Relaxed structures from a DFT study of Co on Si's site in SiGe (F-43m)

They can include metastable forms and reference structures, such as a clean host or a free molecule. Learned potentials proposed many of the starting structures, and made any amorphous part.

A periodic cell (CoGe128Si127, net moment 1 μB), relaxed in HSE06:
256
Lattice="-11.1025 11.1025 11.1025 11.1025 -11.1025 11.1025 11.1025 11.1025 -11.1025" pbc="T T T"
Si 9.713 6.937 -6.937
Si 6.941 9.714 -6.942
Ge 11.103 8.325 -5.552
Ge 8.341 11.101 -5.566
Ge 5.556 13.878 -5.557
Ge 8.325 5.549 -5.549
Si 4.159 4.165 -4.16
Si 9.71 4.164 -4.156
Si 6.938 6.939 -4.163
Si 12.486 6.935 -4.164
Si 4.168 9.714 -4.168
Si 9.717 9.714 -4.166
Si 6.961 12.491 -4.185
Ge 2.772 2.778 -2.772
Ge 8.321 2.776 -2.77
Ge 13.876 2.772 -2.773
Ge 11.101 5.55 -2.772
Ge 5.55 5.553 -2.774
Ge 2.777 8.333 -2.775
Ge 8.331 8.325 -2.777
Ge 13.878 8.324 -2.777
Ge 5.585 11.099 -2.809
Ge 2.791 13.871 -2.783
Ge 2.774 19.427 -2.774
Si 4.154 1.39 -1.379
Si 9.712 1.387 -1.386
Si 15.268 1.388 -1.386
Si 1.387 4.169 -1.386
Si 6.936 4.165 -1.384
Si 12.49 4.162 -1.386
Si 4.163 6.944 -1.388
Si 9.715 6.939 -1.386
Si 15.265 6.937 -1.388
Si 1.413 9.738 -1.376
Si 6.943 9.713 -1.393
Si 12.489 9.713 -1.389
Si 4.205 12.475 -1.429
Si 1.402 15.249 -1.386
Si 1.386 20.815 -1.386
Ge 2.771 -0.001 0.004
Ge 8.324 0 0.002
Ge 13.879 -0.001 0
Ge 19.43 -0.001 0
Ge -0.001 2.779 0
Ge 5.547 2.778 0.003
Ge 11.101 2.775 0.001
Ge 16.656 2.777 0.001
Ge 2.773 5.559 0.002
Ge 8.326 5.552 0.001
Ge 13.877 5.55 0.001
Ge 5.551 8.332 -0.002
Ge 11.102 8.327 0.001
Ge 0.009 8.357 0.009
Ge 8.328 11.101 -0.002
Ge 2.799 11.178 -0.022
Ge 5.559 13.871 -0.016
Ge 2.777 16.65 -0.002
Ge 0.001 19.425 0.001
Si 4.162 -1.39 1.389
Si 9.713 -1.389 1.387
Si 15.267 -1.389 1.389
Si 1.387 1.389 1.388
Si 6.936 1.388 1.388
Si 12.49 1.386 1.388
Si 18.044 1.388 1.388
Si -1.386 4.169 1.388
Si 4.161 4.169 1.389
Si 9.713 4.163 1.388
Si 15.266 4.163 1.388
Si 6.938 6.942 1.387
Si 12.49 6.939 1.388
Si 1.387 6.952 1.388
Si -1.377 9.737 1.413
Si 4.152 9.737 1.363
Si 9.715 9.715 1.389
Co 1.387 12.463 1.388
Si 6.94 12.49 1.385
Si -1.388 15.25 1.403
Si 4.162 15.249 1.374
Si 1.387 18.034 1.388
Si -1.387 20.815 1.387
Ge 8.325 -2.778 2.776
Ge 13.877 -2.775 2.776
Ge 0.004 -0.001 2.772
Ge 5.549 -0.001 2.776
Ge 11.1 -0.001 2.776
Ge 16.656 0 2.774
Ge -2.773 2.778 2.773
Ge 2.775 2.779 2.776
Ge 8.323 2.777 2.775
Ge 13.878 2.775 2.776
Ge 0.001 5.559 2.774
Ge 5.546 5.56 2.776
Ge 11.102 5.55 2.775
Ge -2.776 8.333 2.778
Ge 8.327 8.326 2.776
Ge 2.766 8.357 2.767
Ge 5.55 11.097 2.766
Ge -0.024 11.179 2.798
Ge -2.784 13.871 2.792
Ge 2.78 13.878 2.78
Ge 5.551 16.646 2.774
Ge -0.003 16.65 2.778
Ge -2.775 19.427 2.775
Ge 2.774 19.425 2.775
Si 9.714 -4.165 4.163
Si 15.264 -4.163 4.163
Si 1.388 -1.39 4.162
Si 6.936 -1.391 4.162
Si 12.489 -1.388 4.163
Si -1.379 1.39 4.155
Si 4.163 1.388 4.163
Si 9.711 1.388 4.162
Si 15.267 1.387 4.162
Si -4.161 4.165 4.16
Si 1.388 4.169 4.162
Si 6.935 4.167 4.162
Si 12.489 4.162 4.162
Si -1.389 6.944 4.164
Si 9.715 6.937 4.164
Si 4.154 6.956 4.155
Si -4.169 9.714 4.169
Si 1.362 9.738 4.152
Si 6.939 9.715 4.162
Si -1.43 12.475 4.205
Si 4.16 12.473 4.16
Si 1.373 15.249 4.163
Si 6.939 15.26 4.161
Si 4.159 18.032 4.16
Ge 5.549 -2.781 5.55
Ge 16.655 -2.778 5.547
Ge 13.88 -0.001 5.55
Ge 0.003 2.778 5.548
Ge 11.104 2.772 5.549
Ge 13.879 5.55 5.548
Ge 2.775 5.56 5.547
Ge 5.549 8.33 5.55
Ge 8.326 -5.552 5.552
Ge 13.877 -5.55 5.552
Ge 11.102 -2.776 5.551
Ge 2.775 -0.001 5.55
Ge 8.326 -0.002 5.551
Ge 5.551 2.778 5.551
Ge -2.775 5.553 5.55
Ge 8.326 5.551 5.552
Ge -0.002 8.333 5.551
Ge 11.102 8.324 5.553
Ge -2.81 11.099 5.586
Ge 2.766 11.097 5.551
Ge 8.327 11.1 5.552
Ge -5.557 13.878 5.557
Ge -0.016 13.871 5.559
Ge 5.55 13.877 5.551
Ge 2.774 16.646 5.551
Si 9.716 -6.935 6.943
Si 6.939 -4.164 6.94
Si 12.491 -4.16 6.94
Si 4.162 -1.391 6.937
Si 9.716 -1.388 6.939
Si 1.388 1.388 6.937
Si 6.938 1.383 6.939
Si 12.493 1.387 6.938
Si -1.385 4.165 6.936
Si 4.162 4.167 6.936
Si 9.717 4.158 6.939
Si 15.269 4.164 6.933
Si -4.164 6.939 6.939
Si 1.387 6.942 6.939
Si 6.938 6.938 6.939
Si 12.494 6.935 6.94
Si -6.942 9.714 6.942
Si -1.394 9.714 6.944
Si 4.161 9.715 6.94
Si 9.716 9.712 6.942
Si 1.384 12.49 6.941
Si 6.939 12.486 6.94
Si 4.16 15.26 6.939
Si -4.186 12.491 6.961
Ge 8.327 -8.324 8.327
Ge 5.551 -5.552 8.327
Ge 11.102 -5.542 8.332
Ge 8.328 -2.773 8.329
Ge 0.001 0 8.325
Ge 5.55 -0.002 8.327
Ge 11.112 -0.006 8.328
Ge -2.77 2.776 8.322
Ge 2.775 2.777 8.324
Ge 8.327 2.775 8.328
Ge -5.55 5.549 8.325
Ge 11.104 5.543 8.327
Ge 0 5.552 8.326
Ge 5.551 5.551 8.327
Ge -2.778 8.325 8.331
Ge 2.775 8.327 8.327
Ge 8.328 8.322 8.329
Ge -5.567 11.101 8.342
Ge -0.003 11.102 8.329
Ge 5.551 11.1 8.328
Si 9.715 -9.715 9.715
Si 6.942 -6.935 9.716
Si 9.723 -4.146 9.724
Si 6.938 -1.388 9.716
Si -1.387 1.387 9.713
Si 4.161 1.388 9.712
Si 9.718 1.371 9.719
Si -4.157 4.164 9.711
Si 1.388 4.163 9.714
Si 6.938 4.158 9.717
Si -6.938 6.937 9.713
Si -1.387 6.939 9.716
Si 4.163 6.938 9.716
Si 9.718 6.93 9.719
Si -4.167 9.714 9.718
Si 1.388 9.715 9.715
Si 6.941 9.712 9.716
Ge 8.331 -5.542 11.103
Ge 5.55 -2.776 11.103
Ge 2.775 -0.001 11.101
Ge 8.327 -0.006 11.112
Ge 0 2.775 11.102
Ge 5.548 2.772 11.104
Ge 11.097 2.776 11.099
Ge -2.773 5.55 11.101
Ge 8.326 5.544 11.104
Ge 2.774 5.551 11.103
Ge -5.553 8.325 11.104
Ge 0 8.327 11.103
Ge 5.552 8.324 11.102
Si 6.939 -4.16 12.491
Si 4.162 -1.388 12.49
Si 1.387 1.386 12.491
Si 6.937 1.387 12.493
Si -1.387 4.162 12.491
Si 4.161 4.162 12.49
Si -4.164 6.935 12.487
Si 1.387 6.939 12.491
Si 6.939 6.935 12.494
Ge 5.552 -5.55 13.878
Ge 2.775 -2.776 13.878
Ge -0.001 -0.001 13.88
Ge 5.549 -0.001 13.881
Ge -2.774 2.772 13.877
Ge 2.775 2.775 13.879
Ge 5.547 5.55 13.88
Ge 0 5.551 13.878
Si 4.162 -4.164 15.265
Si 1.388 -1.389 15.268
Si -1.387 1.388 15.269
Si 4.161 1.387 15.268
Si 1.387 4.163 15.267
Si 6.932 4.164 15.27
Ge 5.547 -2.778 16.656
Ge 2.774 0 16.656
Ge 0 2.777 16.657
Si 1.387 1.388 18.044
Ge 0 -0.001 19.431

A periodic cell (CoGe128Si127, charge -1, net moment 2 μB), relaxed in HSE06:
256
Lattice="-11.1025 11.1025 11.1025 11.1025 -11.1025 11.1025 11.1025 11.1025 -11.1025" pbc="T T T"
Ge 8.327 8.327 -8.326
Si 9.716 6.938 -6.94
Si 6.94 9.715 -6.941
Si 6.937 15.265 -6.939
Ge 8.327 5.55 -5.552
Ge 5.551 8.326 -5.553
Ge 8.336 11.103 -5.561
Ge 13.874 5.568 -5.535
Ge 11.103 8.327 -5.55
Ge 5.552 13.877 -5.55
Si 15.268 4.166 -4.167
Si 6.94 6.938 -4.165
Si 12.492 6.951 -4.152
Si 4.167 9.711 -4.161
Si 9.716 9.715 -4.165
Si 6.953 12.488 -4.176
Si 4.161 15.261 -4.158
Ge 2.772 2.777 -2.773
Ge 11.101 5.55 -2.779
Ge 5.551 5.55 -2.775
Ge 8.329 8.326 -2.776
Ge 5.571 11.105 -2.792
Ge 2.79 13.863 -2.764
Ge 5.551 16.651 -2.773
Si 4.157 1.389 -1.382
Si 1.388 4.167 -1.386
Si 6.941 4.162 -1.389
Si 12.49 4.161 -1.393
Si 4.166 6.94 -1.391
Si 9.716 6.936 -1.39
Si 15.263 6.938 -1.388
Si 1.422 9.705 -1.393
Si 6.94 9.712 -1.391
Si 4.179 12.456 -1.394
Si 9.711 12.49 -1.387
Si 1.403 15.241 -1.36
Si 6.933 15.26 -1.382
Si 4.162 18.039 -1.383
Si 1.385 20.816 -1.387
Ge 2.772 -0.001 0.003
Ge 8.328 0.002 -0.002
Ge 0 2.778 0.001
Ge 5.55 2.778 0.001
Ge 11.103 2.774 -0.003
Ge 16.652 2.775 -0.003
Ge 8.329 5.549 0
Ge 13.875 5.549 -0.002
Ge 2.774 5.558 0.001
Ge 0.001 8.344 -0.001
Ge 5.552 8.327 0.003
Ge 11.1 8.327 0.001
Ge 2.747 11.135 -0.018
Ge 8.322 11.103 0.001
Ge -0.019 13.871 0.017
Ge 5.536 13.877 0.001
Ge 2.791 16.646 0.014
Ge 0.002 19.426 0.004
Si 4.148 9.734 1.348
Si 4.163 -1.39 1.389
Si 9.721 -1.38 1.387
Si 15.264 -1.387 1.387
Si 1.388 1.389 1.388
Si 6.939 1.389 1.388
Si 12.491 1.387 1.387
Si 18.04 1.388 1.387
Si -1.388 4.167 1.389
Si 4.163 4.168 1.388
Si 9.716 4.161 1.387
Si 15.258 4.157 1.387
Si 6.941 6.937 1.384
Si 12.488 6.938 1.388
Si 1.385 6.951 1.385
Si -1.406 9.699 1.411
Si 9.711 9.714 1.388
Co 1.404 12.478 1.4
Si 6.93 12.492 1.386
Si -1.387 15.26 1.408
Si 4.182 15.278 1.42
Si 1.389 18.034 1.39
Ge -0.047 11.147 2.726
Ge 2.744 13.906 2.734
Ge 8.337 -2.765 2.775
Ge 13.876 -2.774 2.776
Ge 0.002 -0.001 2.772
Ge 5.551 0 2.775
Ge 11.105 0.004 2.777
Ge 16.653 0.001 2.776
Ge -2.776 2.777 2.774
Ge 2.776 2.779 2.776
Ge 8.326 2.777 2.777
Ge 13.874 2.772 2.777
Ge 16.642 5.541 2.776
Ge 0.001 5.558 2.773
Ge 5.548 5.559 2.777
Ge 11.101 5.551 2.777
Ge 8.32 8.329 2.777
Ge 13.876 8.325 2.776
Ge 2.768 8.357 2.761
Ge 5.525 11.112 2.765
Ge 11.099 11.101 2.777
Ge -2.78 13.871 2.792
Ge 8.322 13.877 2.774
Ge 0.009 16.649 2.791
Ge 2.777 19.425 2.777
Si 1.354 9.752 4.124
Si 4.143 12.529 4.136
Si 4.168 -4.164 4.167
Si 9.716 -4.161 4.164
Si 15.264 -4.164 4.162
Si 1.388 -1.39 4.162
Si 6.941 -1.386 4.165
Si 12.491 -1.386 4.166
Si -1.382 1.389 4.157
Si 4.163 1.388 4.163
Si 9.714 1.39 4.166
Si 15.265 1.387 4.166
Si 1.387 4.168 4.162
Si 6.937 4.167 4.164
Si 12.488 4.162 4.166
Si -1.391 6.942 4.163
Si 9.711 6.939 4.165
Si 15.262 6.936 4.165
Si 4.152 6.956 4.151
Si -4.165 9.711 4.167
Si 6.924 9.725 4.152
Si 12.489 9.712 4.166
Si -1.404 12.466 4.175
Si 9.711 12.49 4.163
Si 1.42 15.274 4.172
Ge 0 2.778 5.549
Ge 2.776 5.56 5.546
Ge 0.003 8.341 5.536
Ge 5.546 8.333 5.545
Ge 2.766 11.117 5.518
Ge 8.32 11.101 5.548
Ge 0.001 13.879 5.531
Ge 5.548 13.875 5.545
Ge 8.328 -5.551 5.552
Ge 5.552 -2.773 5.552
Ge 11.103 -2.777 5.552
Ge 2.774 0 5.55
Ge 8.328 -0.001 5.553
Ge 13.879 -0.001 5.557
Ge 5.551 2.777 5.552
Ge 11.105 2.772 5.557
Ge 8.328 5.549 5.557
Ge 13.878 5.547 5.555
Ge -2.776 5.552 5.551
Ge 11.101 8.322 5.556
Ge -2.795 11.106 5.568
Ge -5.555 13.878 5.555
Si 9.716 -6.938 6.941
Si 15.263 -6.94 6.939
Si 6.94 -4.162 6.941
Si 12.492 -4.176 6.928
Si 4.162 -1.386 6.94
Si 9.718 -1.386 6.943
Si 1.386 1.389 6.938
Si 6.939 1.386 6.941
Si 12.491 1.385 6.949
Si -1.389 4.164 6.94
Si 4.162 4.168 6.937
Si 9.719 4.157 6.948
Si -4.166 6.937 6.941
Si 1.384 6.947 6.931
Si 6.936 6.942 6.936
Si 12.491 6.932 6.947
Si -6.942 9.713 6.941
Si -1.391 9.715 6.935
Si 4.151 9.727 6.92
Si 9.711 9.714 6.938
Si 1.385 12.493 6.926
Si 6.938 12.494 6.938
Si -1.382 15.26 6.93
Si -4.178 12.489 6.952
Ge 8.327 -8.327 8.327
Ge 5.551 -5.552 8.327
Ge 11.101 -5.549 8.328
Ge 2.773 -2.767 8.335
Ge 8.327 -2.776 8.329
Ge 13.874 -2.793 8.311
Ge -0.002 0.002 8.328
Ge 5.548 -0.001 8.327
Ge 11.114 -0.015 8.336
Ge -2.777 2.777 8.327
Ge 2.775 2.778 8.325
Ge 8.33 2.767 8.334
Ge 11.11 5.536 8.343
Ge 0 5.556 8.323
Ge 5.553 5.551 8.328
Ge -8.327 8.325 8.33
Ge -2.775 8.327 8.326
Ge 2.776 8.333 8.317
Ge 8.328 8.322 8.329
Ge -5.562 11.103 8.336
Ge 0.001 11.105 8.319
Ge 5.547 11.102 8.317
Ge 11.1 11.102 8.327
Ge -2.775 13.879 8.324
Ge 2.774 13.877 8.319
Si 9.715 -9.714 9.716
Si 6.94 -6.938 9.715
Si 9.72 -4.156 9.721
Si 1.386 -1.382 9.72
Si 6.934 -1.389 9.716
Si 4.162 1.39 9.714
Si 9.721 1.369 9.728
Si 1.386 4.165 9.713
Si 6.943 4.159 9.719
Si -1.389 6.939 9.714
Si 4.162 6.942 9.71
Si 9.718 6.931 9.721
Si -4.165 9.715 9.715
Si 1.387 9.716 9.709
Si 6.936 9.715 9.71
Si -1.387 12.49 9.71
Si 4.162 12.491 9.709
Ge 8.326 -5.549 11.101
Ge 5.547 -2.78 11.103
Ge 2.775 0.003 11.105
Ge 8.323 -0.016 11.11
Ge -0.003 2.776 11.102
Ge 5.551 2.773 11.105
Ge 8.327 5.549 11.111
Ge -2.777 5.552 11.101
Ge 2.774 5.554 11.1
Ge -5.549 8.327 11.103
Ge 0 8.329 11.1
Ge 5.549 8.328 11.101
Ge 2.775 11.102 11.099
Ge 8.325 11.102 11.101
Si 6.923 -4.178 12.492
Si 4.162 -1.388 12.492
Si 1.385 1.387 12.491
Si 6.941 1.386 12.492
Si -1.391 4.163 12.491
Si 4.162 4.164 12.488
Si 1.386 6.941 12.489
Si 6.936 6.94 12.493
Si -4.148 6.954 12.492
Si 9.714 9.713 12.488
Ge 8.305 -2.795 13.874
Ge 5.552 -0.002 13.88
Ge 2.775 2.773 13.875
Ge -5.529 5.571 13.875
Ge -0.002 5.551 13.877
Ge 5.548 5.551 13.879
Si 4.163 1.387 15.266
Si -4.163 4.167 15.268
Si 1.386 4.158 15.26
Si 6.934 4.163 15.268
Ge 2.773 5.543 16.645
Ge 5.548 -2.777 16.655
Ge 2.774 0 16.655
Ge -0.003 2.775 16.653
Si 1.386 1.388 18.042

A periodic cell (CoGe128Si127, charge -1, net moment 2 μB), relaxed in HSE06:
256
Lattice="-11.1025 11.1025 11.1025 11.1025 -11.1025 11.1025 11.1025 11.1025 -11.1025" pbc="T T T"
Si 9.715 6.942 -6.942
Si 6.935 9.717 -6.935
Si 6.931 15.261 -6.932
Ge 11.101 8.329 -5.553
Ge 5.547 8.33 -5.544
Ge 8.325 11.104 -5.548
Ge 5.544 13.877 -5.537
Si 4.163 4.162 -4.163
Si 6.941 6.937 -4.165
Si 12.492 6.939 -4.17
Si 9.716 9.715 -4.163
Si 6.938 12.488 -4.156
Si 4.162 9.716 -4.148
Si 4.152 15.255 -4.139
Ge 2.775 2.776 -2.774
Ge 5.553 5.548 -2.776
Ge 11.103 5.545 -2.789
Ge 16.65 5.548 -2.783
Ge 2.77 8.328 -2.761
Ge 8.33 8.325 -2.776
Ge 13.876 8.326 -2.778
Ge 5.549 11.108 -2.76
Ge 2.767 13.87 -2.733
Si 4.164 1.388 -1.388
Si 1.388 4.163 -1.386
Si 6.946 4.159 -1.394
Si 12.491 4.16 -1.398
Si 18.037 4.161 -1.392
Si 4.168 6.935 -1.386
Si 9.719 6.931 -1.394
Si 15.263 6.936 -1.392
Si 6.942 9.709 -1.386
Si 1.411 9.726 -1.347
Si 4.151 12.466 -1.347
Si 1.364 15.254 -1.347
Ge 2.777 0 0.001
Ge 8.332 0.003 -0.004
Ge 13.873 0.005 -0.005
Ge 19.424 0.001 -0.002
Ge -0.002 2.776 0.001
Ge 5.556 2.775 -0.002
Ge 11.107 2.771 -0.005
Ge 16.648 2.773 -0.004
Ge 8.342 5.535 -0.002
Ge 13.875 5.546 -0.004
Ge 2.776 5.551 0.002
Ge 5.582 8.296 0.002
Ge 11.103 8.322 -0.002
Ge 8.327 11.101 0.002
Ge 5.551 13.884 0.003
Ge 2.781 16.654 0.003
Ge -0.002 19.43 0.002
Ge 2.794 11.084 0.084
Ge -0.02 13.897 0.085
Si 4.167 -1.386 1.389
Si 9.725 -1.377 1.388
Si 15.255 -1.377 1.388
Si 20.813 -1.386 1.387
Si 1.387 1.388 1.388
Si 6.944 1.388 1.388
Si 12.49 1.388 1.388
Si 18.036 1.388 1.388
Si 4.167 4.162 1.387
Si 9.725 4.153 1.388
Si 15.255 4.153 1.388
Si 1.387 6.94 1.388
Si 6.961 6.916 1.388
Si 12.49 6.934 1.388
Si 4.201 9.677 1.377
Si 9.716 9.711 1.387
Co 1.387 12.49 1.388
Si 6.937 12.49 1.388
Si 4.201 15.304 1.399
Si 1.387 18.041 1.388
Ge -0.02 11.084 2.691
Ge 2.794 13.897 2.692
Ge 2.776 -2.775 2.774
Ge 8.342 -2.76 2.778
Ge 13.875 -2.77 2.78
Ge 19.424 -2.771 2.778
Ge -0.002 0 2.775
Ge 5.556 0.001 2.778
Ge 11.107 0.005 2.781
Ge 16.648 0.003 2.78
Ge 2.777 2.776 2.775
Ge 8.332 2.773 2.78
Ge 13.873 2.771 2.781
Ge 19.424 2.775 2.778
Ge 5.556 5.547 2.778
Ge 11.105 5.546 2.78
Ge 16.637 5.535 2.778
Ge -0.002 5.551 2.774
Ge 2.781 8.327 2.773
Ge 8.331 8.322 2.778
Ge 13.877 8.322 2.778
Ge 5.551 11.097 2.773
Ge 11.102 11.101 2.775
Ge -0.006 16.654 2.773
Si 1.364 9.727 4.123
Si -1.377 12.467 4.123
Si 4.151 12.514 4.123
Si 1.411 15.254 4.123
Si 4.168 -4.16 4.162
Si 9.719 -4.156 4.17
Si 15.263 -4.16 4.168
Si 1.388 -1.387 4.162
Si 6.946 -1.383 4.17
Si 12.491 -1.384 4.174
Si -1.39 1.388 4.164
Si 4.164 1.388 4.164
Si 9.718 1.389 4.174
Si 15.261 1.387 4.174
Si 1.387 4.163 4.162
Si 6.942 4.161 4.168
Si 12.489 4.16 4.174
Si -1.394 6.935 4.162
Si 4.162 6.936 4.16
Si 9.717 6.935 4.168
Si 15.261 6.931 4.17
Si 6.941 9.716 4.16
Ge 2.776 5.55 5.55
Ge 0.005 8.329 5.536
Ge 5.55 8.328 5.546
Ge -2.775 11.108 5.536
Ge 2.767 11.111 5.509
Ge 8.328 11.102 5.55
Ge 0.007 13.87 5.509
Ge 5.549 13.873 5.536
Ge -2.776 16.653 5.546
Ge 2.77 16.652 5.537
Ge 8.33 -5.549 5.552
Ge 13.876 -5.55 5.554
Ge 5.553 -2.772 5.552
Ge 11.103 -2.769 5.565
Ge 2.775 0 5.55
Ge 8.333 0.001 5.565
Ge 13.875 0.003 5.568
Ge 0 2.776 5.55
Ge 5.552 2.774 5.554
Ge 11.105 2.773 5.568
Ge -2.778 5.548 5.552
Ge 8.33 5.548 5.559
Ge 13.876 5.545 5.565
Ge 11.103 8.326 5.554
Si 9.716 -6.939 6.939
Si 6.941 -4.161 6.941
Si 12.492 -4.163 6.946
Si 4.163 -1.386 6.939
Si 1.387 1.388 6.939
Si 6.939 1.39 6.947
Si -1.388 4.162 6.939
Si 4.161 4.163 6.939
Si -4.166 6.937 6.941
Si 1.385 6.94 6.932
Si 6.936 6.941 6.938
Si 12.487 6.938 6.947
Si -6.941 9.715 6.939
Si -1.387 9.716 6.924
Si 4.152 9.726 6.915
Si 9.714 9.716 6.939
Si -4.163 12.488 6.932
Si 1.387 12.49 6.914
Si 6.938 12.493 6.932
Si -1.378 15.255 6.915
Si 4.162 15.265 6.924
Si 9.725 -1.377 6.964
Si 12.49 1.388 6.964
Si 9.715 4.162 6.955
Ge 11.101 -5.553 8.329
Ge 8.327 -2.775 8.333
Ge 0 0.001 8.328
Ge 5.549 -0.001 8.329
Ge -2.774 2.777 8.329
Ge 2.775 2.775 8.328
Ge 8.328 2.77 8.342
Ge 11.107 5.55 8.342
Ge -5.552 5.551 8.333
Ge 0.001 5.553 8.324
Ge 5.548 5.553 8.326
Ge -8.326 8.329 8.329
Ge -2.773 8.33 8.32
Ge 2.774 8.334 8.313
Ge 8.325 8.33 8.326
Ge -5.551 11.104 8.324
Ge 0.002 11.105 8.311
Ge 5.544 11.104 8.313
Ge -2.77 13.877 8.313
Ge 2.773 13.876 8.311
Ge 8.325 13.877 8.324
Ge 11.11 0.008 8.37
Si 9.713 -9.715 9.715
Si 9.715 -4.166 9.718
Si 1.387 -1.389 9.715
Si 6.936 -1.387 9.718
Si -1.388 1.387 9.717
Si 4.163 1.388 9.717
Si -4.161 4.163 9.718
Si 1.387 4.165 9.715
Si 6.935 4.169 9.717
Si -6.94 6.942 9.718
Si -1.386 6.943 9.711
Si 4.158 6.947 9.708
Si 9.709 6.943 9.717
Si -9.716 9.715 9.717
Si -4.16 9.717 9.711
Si 1.386 9.719 9.705
Si 6.931 9.72 9.708
Si -1.384 12.489 9.705
Si 4.159 12.491 9.705
Si 9.726 1.411 9.756
Ge 8.321 -5.556 11.101
Ge 5.546 -2.781 11.101
Ge 11.096 -2.776 11.105
Ge 2.775 -0.002 11.104
Ge 8.326 -0.006 11.105
Ge -0.001 2.778 11.104
Ge 5.55 2.777 11.105
Ge -2.772 5.557 11.101
Ge 2.774 5.557 11.1
Ge 8.295 5.583 11.105
Ge -5.546 8.331 11.101
Ge 0.002 8.332 11.099
Ge 5.535 8.343 11.1
Si 9.71 -6.941 12.492
Si 6.916 -4.186 12.49
Si 4.161 -1.392 12.492
Si 9.676 -1.426 12.501
Si 1.387 1.388 12.491
Si 6.94 1.388 12.491
Si -1.387 4.168 12.492
Si 4.161 4.168 12.489
Si 9.676 4.202 12.48
Si 1.387 6.944 12.491
Si -4.141 6.962 12.49
Si 6.916 6.962 12.491
Ge 8.295 -2.807 13.876
Ge 5.55 -0.001 13.876
Ge -2.776 2.777 13.876
Ge 2.775 2.777 13.877
Ge 8.326 2.782 13.876
Ge -5.521 5.583 13.876
Ge 0 5.557 13.881
Ge 5.546 5.557 13.88
Si 1.387 -1.389 15.267
Si 6.935 -1.393 15.265
Si -1.388 1.388 15.264
Si 4.163 1.387 15.264
Si -4.16 4.169 15.265
Si 1.387 4.165 15.266
Si 6.936 4.163 15.263
Ge 5.548 -2.777 16.655
Ge 2.775 0.001 16.653
Ge 0 2.775 16.653
Ge 5.549 2.777 16.652
Si 1.387 1.388 18.042
Ge 0 0 19.431
